Relaxed structures from a DFT study of these cases:
- Re on Mo's site in MoSi2 (I4/mmm)
- Re on Si's site in MoSi2 (I4/mmm)

They can include metastable forms and reference structures, such as a clean host or a free molecule. Learned potentials proposed many of the starting structures, and made any amorphous part.

A periodic cell (Mo74ReSi150), relaxed in r2SCAN:
225
Lattice="-16.0086 0 0 0 16.0086 0 -8.0043 8.0043 -11.7282" pbc="T T T"
Si -22.407 9.61 -10.438
Si -19.209 9.605 -10.44
Si -16.009 9.605 -10.44
Si -12.808 9.605 -10.44
Si -9.61 9.61 -10.438
Si -22.412 12.808 -10.44
Si -19.21 12.807 -10.441
Si -16.009 12.807 -10.441
Si -12.807 12.807 -10.441
Si -9.605 12.808 -10.44
Si -22.412 16.009 -10.44
Si -19.21 16.009 -10.441
Si -16.009 16.009 -10.441
Si -12.807 16.009 -10.441
Si -9.605 16.009 -10.44
Si -22.412 19.209 -10.44
Si -19.21 19.21 -10.441
Si -16.009 19.21 -10.441
Si -12.807 19.21 -10.441
Si -9.605 19.209 -10.44
Si -22.407 22.407 -10.438
Si -19.209 22.412 -10.44
Si -16.009 22.412 -10.44
Si -12.808 22.412 -10.44
Si -9.61 22.407 -10.438
Si -20.81 8.004 -9.106
Si -17.609 8.004 -9.106
Si -14.408 8.004 -9.106
Si -11.207 8.004 -9.106
Si -8.004 8.004 -9.101
Si -20.809 11.209 -9.105
Si -17.609 11.206 -9.107
Si -14.408 11.206 -9.107
Si -11.209 11.209 -9.105
Si -8.004 11.207 -9.106
Si -20.811 14.408 -9.107
Si -17.609 14.408 -9.107
Si -14.408 14.408 -9.107
Si -11.206 14.408 -9.107
Si -8.004 14.408 -9.106
Si -20.811 17.609 -9.107
Si -17.609 17.609 -9.107
Si -14.408 17.609 -9.107
Si -11.206 17.609 -9.107
Si -8.004 17.609 -9.106
Si -20.809 20.809 -9.105
Si -17.609 20.811 -9.107
Si -14.408 20.811 -9.107
Si -11.209 20.809 -9.105
Si -8.004 20.81 -9.106
Mo -19.212 6.404 -7.82
Mo -16.009 6.404 -7.819
Mo -12.805 6.404 -7.82
Mo -9.602 6.407 -7.826
Mo -6.407 6.407 -7.826
Mo -19.212 9.604 -7.82
Mo -16.009 9.605 -7.819
Mo -12.805 9.604 -7.82
Mo -9.602 9.602 -7.826
Mo -6.407 9.602 -7.826
Mo -19.211 12.807 -7.819
Mo -16.009 12.807 -7.818
Mo -12.807 12.807 -7.819
Mo -9.604 12.805 -7.82
Mo -6.404 12.805 -7.82
Mo -19.21 16.009 -7.818
Mo -16.009 16.009 -7.818
Mo -12.807 16.009 -7.818
Mo -9.605 16.009 -7.819
Mo -6.404 16.009 -7.819
Mo -19.211 19.211 -7.819
Mo -16.009 19.21 -7.818
Mo -12.807 19.211 -7.819
Mo -9.604 19.212 -7.82
Mo -6.404 19.212 -7.82
Si -17.609 4.803 -6.531
Si -14.408 4.803 -6.531
Si -11.206 4.803 -6.531
Si -8.004 4.802 -6.531
Si -4.803 4.803 -6.531
Si -17.609 8.004 -6.531
Si -14.408 8.004 -6.531
Si -11.206 8.004 -6.531
Si -8.004 8.004 -6.527
Si -4.802 8.004 -6.531
Si -17.609 11.206 -6.531
Si -14.408 11.206 -6.531
Si -11.206 11.206 -6.531
Si -8.004 11.206 -6.531
Si -4.803 11.206 -6.531
Si -17.609 14.408 -6.531
Si -14.408 14.408 -6.531
Si -11.206 14.408 -6.531
Si -8.004 14.408 -6.531
Si -4.803 14.408 -6.531
Si -17.609 17.609 -6.531
Si -14.408 17.609 -6.531
Si -11.206 17.609 -6.531
Si -8.004 17.609 -6.531
Si -4.803 17.609 -6.531
Si -19.21 6.404 -5.197
Si -16.009 6.404 -5.197
Si -12.807 6.404 -5.197
Si -9.605 6.404 -5.197
Si -6.404 6.404 -5.197
Si -19.21 9.605 -5.197
Si -16.009 9.605 -5.197
Si -12.807 9.605 -5.197
Si -9.605 9.605 -5.197
Si -6.404 9.605 -5.197
Si -19.21 12.807 -5.197
Si -16.009 12.807 -5.197
Si -12.807 12.807 -5.197
Si -9.605 12.807 -5.197
Si -6.404 12.807 -5.197
Si -19.211 16.009 -5.197
Si -16.009 16.009 -5.202
Si -12.807 16.009 -5.197
Si -9.605 16.009 -5.197
Si -6.404 16.009 -5.197
Si -19.21 19.21 -5.197
Si -16.009 19.211 -5.197
Si -12.807 19.21 -5.197
Si -9.605 19.21 -5.197
Si -6.404 19.21 -5.197
Mo -17.609 4.801 -3.908
Mo -14.408 4.801 -3.908
Mo -11.206 4.802 -3.91
Mo -8.004 4.803 -3.91
Mo -4.802 4.802 -3.91
Mo -17.609 8.004 -3.909
Mo -14.408 8.004 -3.909
Mo -11.206 8.004 -3.91
Mo -8.004 8.004 -3.91
Mo -4.803 8.004 -3.91
Mo -17.609 11.208 -3.908
Mo -14.408 11.208 -3.908
Mo -11.206 11.206 -3.91
Mo -8.004 11.206 -3.91
Mo -4.802 11.206 -3.91
Mo -17.606 14.411 -3.903
Mo -14.411 14.411 -3.903
Mo -11.208 14.408 -3.908
Mo -8.004 14.408 -3.909
Mo -4.801 14.408 -3.908
Mo -17.606 17.606 -3.903
Mo -14.411 17.606 -3.903
Mo -11.208 17.609 -3.908
Mo -8.004 17.609 -3.909
Mo -4.801 17.609 -3.908
Si -16.009 3.203 -2.622
Si -12.804 3.204 -2.623
Si -9.605 3.202 -2.622
Si -6.404 3.202 -2.622
Si -3.204 3.204 -2.623
Si -16.009 6.404 -2.622
Si -12.807 6.404 -2.622
Si -9.605 6.404 -2.621
Si -6.404 6.404 -2.621
Si -3.202 6.404 -2.622
Si -16.009 9.605 -2.622
Si -12.807 9.605 -2.622
Si -9.605 9.605 -2.621
Si -6.404 9.605 -2.621
Si -3.202 9.605 -2.622
Si -16.009 12.806 -2.622
Si -12.804 12.804 -2.623
Si -9.605 12.807 -2.622
Si -6.404 12.807 -2.622
Si -3.204 12.804 -2.623
Si -16.009 16.009 -2.627
Si -12.806 16.009 -2.622
Si -9.605 16.009 -2.622
Si -6.404 16.009 -2.622
Si -3.203 16.009 -2.622
Si -14.403 1.606 -1.291
Si -11.205 1.601 -1.288
Si -8.004 1.601 -1.288
Si -4.803 1.601 -1.288
Si -1.606 1.606 -1.291
Si -14.407 4.803 -1.288
Si -11.205 4.803 -1.287
Si -8.004 4.803 -1.288
Si -4.803 4.803 -1.287
Si -1.601 4.803 -1.288
Si -14.407 8.004 -1.288
Si -11.206 8.004 -1.288
Si -8.004 8.004 -1.288
Si -4.803 8.004 -1.288
Si -1.601 8.004 -1.288
Si -14.407 11.205 -1.288
Si -11.205 11.205 -1.287
Si -8.004 11.206 -1.288
Si -4.803 11.205 -1.287
Si -1.601 11.205 -1.288
Si -14.403 14.403 -1.291
Si -11.205 14.407 -1.288
Si -8.004 14.407 -1.288
Si -4.803 14.407 -1.288
Si -1.606 14.403 -1.291
Mo -12.825 0 0
Mo -9.608 0 0
Mo -6.4 0 0
Mo -3.184 0 0
Re 0 0 0
Mo -12.811 3.197 0
Mo -9.606 3.201 0
Mo -6.402 3.201 0
Mo -3.197 3.197 0
Mo 0 3.184 0
Mo -12.808 6.402 0
Mo -9.605 6.403 0
Mo -6.403 6.403 0
Mo -3.201 6.402 0
Mo 0 6.4 0
Mo -12.808 9.606 0
Mo -9.605 9.605 0
Mo -6.403 9.605 0
Mo -3.201 9.606 0
Mo 0 9.608 0
Mo -12.811 12.811 0
Mo -9.606 12.808 0
Mo -6.402 12.808 0
Mo -3.197 12.811 0
Mo 0 12.825 0

A periodic cell (Mo75ReSi149, net moment 1.4 μB), relaxed in r2SCAN:
225
Lattice="-16.0086 0 0 0 16.0086 0 -8.0043 8.0043 -11.7282" pbc="T T T"
Mo -24.006 8.011 -11.722
Mo -20.814 8.009 -11.725
Mo -14.405 8.009 -11.725
Mo -11.213 8.011 -11.722
Mo -24.009 11.203 -11.725
Mo -11.21 11.203 -11.725
Mo -24.009 17.612 -11.725
Mo -11.21 17.612 -11.725
Mo -24.006 20.804 -11.722
Mo -20.814 20.807 -11.725
Mo -14.405 20.807 -11.725
Mo -11.213 20.804 -11.722
Si -22.391 9.626 -10.43
Si -19.208 9.607 -10.439
Si -16.011 9.607 -10.439
Si -12.827 9.626 -10.43
Si -9.605 9.62 -10.431
Si -22.41 12.809 -10.439
Si -19.21 12.808 -10.441
Si -16.009 12.808 -10.441
Si -12.809 12.809 -10.439
Si -9.605 12.807 -10.44
Si -22.41 16.007 -10.439
Si -19.21 16.008 -10.441
Si -16.009 16.008 -10.441
Si -12.809 16.007 -10.439
Si -9.605 16.008 -10.44
Si -22.391 19.19 -10.43
Si -19.208 19.208 -10.439
Si -16.011 19.208 -10.439
Si -12.827 19.19 -10.43
Si -9.605 19.195 -10.431
Si -22.397 22.412 -10.431
Si -19.21 22.412 -10.44
Si -16.009 22.412 -10.44
Si -12.822 22.412 -10.431
Si -9.605 22.412 -10.431
Si -20.808 8.005 -9.103
Si -17.609 8.004 -9.107
Si -14.411 8.005 -9.103
Si -11.211 8.009 -9.097
Si -8 8.009 -9.097
Si -20.807 11.21 -9.105
Si -17.609 11.205 -9.109
Si -14.412 11.21 -9.105
Si -11.206 11.209 -9.103
Si -8.004 11.209 -9.103
Si -20.813 14.408 -9.109
Si -17.609 14.408 -9.111
Si -14.406 14.408 -9.109
Si -11.205 14.408 -9.107
Si -8.005 14.408 -9.107
Si -20.807 17.605 -9.105
Si -17.609 17.611 -9.109
Si -14.412 17.605 -9.105
Si -11.206 17.606 -9.103
Si -8.004 17.606 -9.103
Si -20.808 20.811 -9.103
Si -17.609 20.812 -9.107
Si -14.411 20.811 -9.103
Si -11.211 20.807 -9.097
Si -8 20.807 -9.097
Mo -19.211 6.403 -7.818
Mo -16.008 6.403 -7.818
Mo -12.805 6.403 -7.817
Mo -9.605 6.403 -7.826
Mo -6.405 6.403 -7.817
Mo -19.21 9.604 -7.82
Mo -16.009 9.604 -7.82
Mo -12.808 9.606 -7.816
Mo -9.605 9.603 -7.817
Mo -6.403 9.606 -7.816
Mo -19.211 12.806 -7.821
Mo -16.008 12.806 -7.821
Mo -12.806 12.807 -7.82
Mo -9.605 12.807 -7.818
Mo -6.404 12.807 -7.82
Mo -19.211 16.009 -7.821
Mo -16.008 16.009 -7.821
Mo -12.806 16.008 -7.82
Mo -9.605 16.009 -7.818
Mo -6.404 16.008 -7.82
Mo -19.21 19.211 -7.82
Mo -16.009 19.211 -7.82
Mo -12.808 19.21 -7.816
Mo -9.605 19.212 -7.817
Mo -6.403 19.21 -7.816
Si -17.609 14.408 -6.551
Si -17.609 4.804 -6.532
Si -14.409 4.803 -6.53
Si -11.205 4.803 -6.527
Si -8.005 4.803 -6.527
Si -4.802 4.803 -6.53
Si -17.609 8.003 -6.532
Si -14.409 8.004 -6.53
Si -11.205 8.004 -6.527
Si -8.005 8.004 -6.527
Si -4.802 8.004 -6.53
Si -17.609 11.203 -6.535
Si -14.406 11.205 -6.534
Si -11.206 11.207 -6.53
Si -8.005 11.207 -6.53
Si -4.804 11.205 -6.534
Si -14.405 14.408 -6.535
Si -11.205 14.408 -6.532
Si -8.005 14.408 -6.532
Si -4.805 14.408 -6.535
Si -17.609 17.612 -6.535
Si -14.406 17.611 -6.534
Si -11.206 17.609 -6.53
Si -8.005 17.609 -6.53
Si -4.804 17.611 -6.534
Si -19.211 6.403 -5.197
Si -16.008 6.403 -5.197
Si -12.806 6.403 -5.196
Si -9.605 6.403 -5.196
Si -6.404 6.403 -5.196
Si -19.211 9.6 -5.201
Si -16.008 9.6 -5.201
Si -12.804 9.602 -5.198
Si -9.605 9.605 -5.196
Si -6.407 9.602 -5.198
Si -19.217 12.8 -5.21
Si -16.002 12.8 -5.21
Si -12.802 12.806 -5.201
Si -9.605 12.806 -5.197
Si -6.409 12.806 -5.201
Si -19.217 16.015 -5.21
Si -16.002 16.015 -5.21
Si -12.802 16.009 -5.201
Si -9.605 16.009 -5.197
Si -6.409 16.009 -5.201
Si -19.211 19.216 -5.201
Si -16.008 19.216 -5.201
Si -12.804 19.213 -5.198
Si -9.605 19.211 -5.196
Si -6.407 19.213 -5.198
Mo -17.609 4.804 -3.908
Mo -14.407 4.803 -3.909
Mo -11.205 4.803 -3.909
Mo -8.005 4.803 -3.909
Mo -4.804 4.803 -3.909
Mo -17.609 8.003 -3.908
Mo -14.407 8.004 -3.909
Mo -11.205 8.004 -3.909
Mo -8.005 8.004 -3.909
Mo -4.804 8.004 -3.909
Mo -17.609 11.192 -3.919
Mo -14.407 11.205 -3.911
Mo -11.206 11.205 -3.909
Mo -8.005 11.205 -3.909
Mo -4.804 11.205 -3.911
Mo -17.609 14.408 -3.899
Mo -14.394 14.408 -3.919
Mo -11.205 14.408 -3.908
Mo -8.006 14.408 -3.908
Mo -4.816 14.408 -3.919
Mo -17.609 17.623 -3.919
Mo -14.407 17.611 -3.911
Mo -11.206 17.611 -3.909
Mo -8.005 17.611 -3.909
Mo -4.804 17.611 -3.911
Si -16.005 3.209 -2.621
Si -12.803 3.205 -2.622
Si -9.605 3.203 -2.621
Si -6.407 3.205 -2.622
Si -3.205 3.209 -2.621
Si -16.008 6.403 -2.621
Si -12.806 6.403 -2.621
Si -9.605 6.403 -2.621
Si -6.405 6.403 -2.621
Si -3.203 6.403 -2.621
Si -16.005 9.598 -2.621
Si -12.803 9.601 -2.622
Si -9.605 9.604 -2.621
Si -6.407 9.601 -2.622
Si -3.205 9.598 -2.621
Si -15.974 12.772 -2.634
Si -12.799 12.804 -2.621
Si -9.605 12.806 -2.621
Si -6.411 12.804 -2.621
Si -3.236 12.772 -2.634
Si -15.974 16.043 -2.634
Si -12.799 16.012 -2.621
Si -9.605 16.01 -2.621
Si -6.411 16.012 -2.621
Si -3.236 16.043 -2.634
Re -1.601 14.408 -1.366
Si -14.397 1.612 -1.287
Si -11.204 1.603 -1.287
Si -8.007 1.603 -1.287
Si -4.814 1.612 -1.287
Si -1.601 1.605 -1.294
Si -14.405 4.805 -1.287
Si -11.204 4.805 -1.288
Si -8.006 4.805 -1.288
Si -4.805 4.805 -1.287
Si -1.601 4.805 -1.288
Si -14.405 8.002 -1.287
Si -11.204 8.002 -1.288
Si -8.006 8.002 -1.288
Si -4.805 8.002 -1.287
Si -1.601 8.002 -1.288
Si -14.397 11.195 -1.287
Si -11.204 11.204 -1.287
Si -8.007 11.204 -1.287
Si -4.814 11.195 -1.287
Si -1.601 11.202 -1.294
Si -14.403 14.408 -1.294
Si -11.203 14.408 -1.288
Si -8.007 14.408 -1.288
Si -4.807 14.408 -1.294
Mo -9.605 0 0
Mo -12.804 3.204 0
Mo -9.605 3.202 0
Mo -6.406 3.204 0
Mo -12.806 6.403 0
Mo -9.605 6.403 0.001
Mo -6.404 6.403 0
Mo -3.201 6.403 0
Mo 0 6.403 0
Mo -12.804 9.603 0
Mo -9.605 9.605 0
Mo -6.406 9.603 0
Mo -9.605 12.807 0
